Relaxed structures from a DFT study of CH3N(CH3)NH adsorbed on Hf/N-terminated HfN(100)

They can include metastable forms and reference structures, such as a clean host or a free molecule. Learned potentials proposed many of the starting structures, and made any amorphous part.

A slab (C2H7Hf40N42), relaxed in rev-vdW-DF2 with the first 40 atoms held:
91
Lattice="10.1277 0 0 0 10.1277 0 0 0 25" pbc="T T F"
N 0.01 0 6
Hf 5.074 0 6
N 3.048 1.013 6
Hf 8.112 1.013 6
Hf 1.023 2.026 6
N 6.087 2.026 6
Hf 4.061 3.038 6
N 9.125 3.038 6
N 2.035 4.051 6
Hf 7.099 4.051 6
Hf 0.01 5.064 6
N 5.074 5.064 6
Hf 3.048 6.077 6
N 8.112 6.077 6
N 1.023 7.089 6
Hf 6.087 7.089 6
N 4.061 8.102 6
Hf 9.125 8.102 6
Hf 2.035 9.115 6
N 7.099 9.115 6
Hf 0.01 0 8.265
N 5.074 0 8.265
Hf 3.048 1.013 8.265
N 8.112 1.013 8.265
N 1.023 2.026 8.265
Hf 6.087 2.026 8.265
N 4.061 3.038 8.265
Hf 9.125 3.038 8.265
Hf 2.035 4.051 8.265
N 7.099 4.051 8.265
N 0.01 5.064 8.265
Hf 5.074 5.064 8.265
N 3.048 6.077 8.265
Hf 8.112 6.077 8.265
Hf 1.023 7.089 8.265
N 6.087 7.089 8.265
Hf 4.061 8.102 8.265
N 9.125 8.102 8.265
N 2.035 9.115 8.265
Hf 7.099 9.115 8.265
Hf 5.06 0.013 10.532
Hf 8.12 1.003 10.538
Hf 1.036 2.005 10.513
Hf 4.054 3.02 10.531
Hf 7.09 4.052 10.528
Hf 0.004 5.063 10.525
Hf 3.053 6.075 10.526
N 8.112 6.079 10.55
Hf 6.093 7.091 10.531
Hf 9.129 8.113 10.54
Hf 2.036 9.139 10.514
N 0.012 0.001 10.573
N 3.048 1.012 10.597
N 6.087 2.023 10.565
N 9.131 3.033 10.553
N 2.031 4.044 10.555
N 5.071 5.059 10.556
N 1.028 7.098 10.553
N 4.056 8.106 10.556
N 7.095 9.118 10.566
Hf 6.09 2.029 12.721
N 1.003 2.057 12.738
Hf 9.113 3.05 12.698
Hf 2.033 4.061 12.702
Hf 5.073 5.066 12.712
Hf 8.111 6.077 12.713
Hf 1.017 7.076 12.696
Hf 4.067 8.09 12.704
N 2.037 9.08 12.74
Hf 7.106 9.113 12.723
Hf 0.035 0.009 12.798
N 4.054 3.036 12.85
N 5.069 10.121 12.849
Hf 3.037 1.009 12.942
N 8.12 1.02 12.868
N 7.094 4.053 12.854
N 0.008 5.06 12.852
N 3.049 6.077 12.853
N 6.089 7.092 12.856
N 9.138 8.104 12.87
N 2.34 0.784 14.962
N 0.975 0.327 15.118
H 0.27 2.293 15.342
H 1.591 8.458 15.316
H 2.753 0.912 15.895
H 9.266 1.021 15.933
C 0.193 1.331 15.869
H 10.055 8.79 15.925
C 0.957 9.176 15.855
H 0.6 1.456 16.892
H 1.368 9.309 16.875

A slab (C2H7Hf40N42), relaxed in rev-vdW-DF2 with the first 40 atoms held:
91
Lattice="10.1277 0 0 0 10.1277 0 0 0 25" pbc="T T F"
N 0.01 0 6
Hf 5.074 0 6
N 3.048 1.013 6
Hf 8.112 1.013 6
Hf 1.023 2.026 6
N 6.087 2.026 6
Hf 4.061 3.038 6
N 9.125 3.038 6
N 2.035 4.051 6
Hf 7.099 4.051 6
Hf 0.01 5.064 6
N 5.074 5.064 6
Hf 3.048 6.077 6
N 8.112 6.077 6
N 1.023 7.089 6
Hf 6.087 7.089 6
N 4.061 8.102 6
Hf 9.125 8.102 6
Hf 2.035 9.115 6
N 7.099 9.115 6
Hf 0.01 0 8.265
N 5.074 0 8.265
Hf 3.048 1.013 8.265
N 8.112 1.013 8.265
N 1.023 2.026 8.265
Hf 6.087 2.026 8.265
N 4.061 3.038 8.265
Hf 9.125 3.038 8.265
Hf 2.035 4.051 8.265
N 7.099 4.051 8.265
N 0.01 5.064 8.265
Hf 5.074 5.064 8.265
N 3.048 6.077 8.265
Hf 8.112 6.077 8.265
Hf 1.023 7.089 8.265
N 6.087 7.089 8.265
Hf 4.061 8.102 8.265
N 9.125 8.102 8.265
N 2.035 9.115 8.265
Hf 7.099 9.115 8.265
Hf 5.084 -0.001 10.532
Hf 8.118 1.026 10.539
Hf 1.021 2.038 10.51
Hf 4.053 3.046 10.538
Hf 7.109 4.04 10.54
Hf 0.013 5.049 10.494
Hf 3.043 6.061 10.542
Hf 6.075 7.089 10.53
Hf 9.117 8.107 10.521
Hf 2.044 9.112 10.521
N 0.016 0.005 10.56
N 3.047 1.014 10.56
N 6.085 2.026 10.566
N 9.131 3.042 10.6
N 2.03 4.047 10.599
N 5.077 5.062 10.566
N 8.113 6.075 10.557
N 1.017 7.085 10.557
N 4.057 8.098 10.55
N 7.102 9.117 10.55
Hf 3.065 0.996 12.707
N 1.05 1.947 12.727
Hf 6.103 2.025 12.726
Hf 5.061 5.061 12.726
N 10.109 5.144 12.671
Hf 8.106 6.091 12.704
Hf 1.019 7.095 12.703
Hf 4.063 8.099 12.711
Hf 7.095 9.115 12.71
Hf 0.009 10.112 12.706
Hf 9.186 3.061 12.847
Hf 1.975 4.03 12.848
N 9.123 8.1 12.848
N 2.038 9.111 12.847
N 5.081 0 12.859
N 8.129 1.025 12.864
N 4.048 3.035 12.863
N 7.114 4.055 12.869
N 3.031 6.063 12.872
N 6.081 7.087 12.857
N 0.509 3.572 14.663
H 0.793 2.724 15.199
N 0.162 4.605 15.6
H 8.3 3.966 15.779
H 2.135 5.299 15.773
C 9.162 4.194 16.425
C 1.311 4.961 16.421
H 9.395 3.287 17.03
H 1.675 4.099 17.027
H 8.881 5.009 17.11
H 1.043 5.781 17.105
